Relaxed point defects in Hf2Sb (C2/m)

Each is one defect in a periodic cell, named by the atoms that it adds and removes. Nearby atoms may have rearranged, and its site needn't be the most stable one. Unless it was free, the lattice is the bulk crystal's, which may come from another functional.

One Hf vacancy (Hf31Sb16), relaxed in r2SCAN:
47
Lattice="3.0889 7.4654 -6.7364 -3.0889 7.4654 6.7364 4.6005 0 13.2939" pbc="T T T"
Sb 2.965 5.596 -2.44
Sb 2.965 9.335 -2.44
Hf 3.903 7.465 -0.398
Hf 1.469 5.621 0.277
Hf 1.469 9.31 0.277
Hf -0.607 3.756 1.963
Hf -0.628 7.465 2.011
Hf -0.607 11.175 1.963
Sb 2.451 3.734 2.306
Sb 2.445 7.465 2.316
Sb 2.451 11.197 2.306
Sb 5.205 7.465 4.255
Sb -0.177 5.598 4.353
Sb -0.177 9.333 4.353
Hf 2.887 5.596 4.648
Hf 2.887 9.335 4.648
Hf 2.909 1.879 4.659
Hf 2.909 13.052 4.659
Hf 6.231 5.623 6.27
Hf 6.231 9.308 6.27
Hf 0.812 3.738 6.364
Hf 0.806 7.465 6.385
Hf 0.812 11.193 6.364
Hf 3.756 7.465 6.932
Hf 3.775 3.755 6.951
Hf 3.775 11.176 6.951
Hf -1.646 5.674 7.077
Hf -1.646 9.257 7.077
Hf 1.685 1.863 8.635
Hf 1.685 13.068 8.635
Hf 1.715 5.581 8.662
Hf 1.715 9.35 8.662
Sb 4.794 5.632 8.924
Sb 4.794 9.299 8.924
Sb -0.604 7.465 9.096
Sb 2.141 3.717 10.983
Sb 2.162 7.465 10.97
Sb 2.141 11.214 10.983
Hf 5.278 7.465 11.233
Hf 5.201 3.728 11.319
Hf 5.201 11.202 11.319
Hf 3.13 5.615 12.992
Hf 3.13 9.316 12.992
Hf 0.683 7.465 13.673
Sb 1.657 5.588 15.695
Sb 1.657 9.343 15.695
Hf 2.12 7.465 18.007
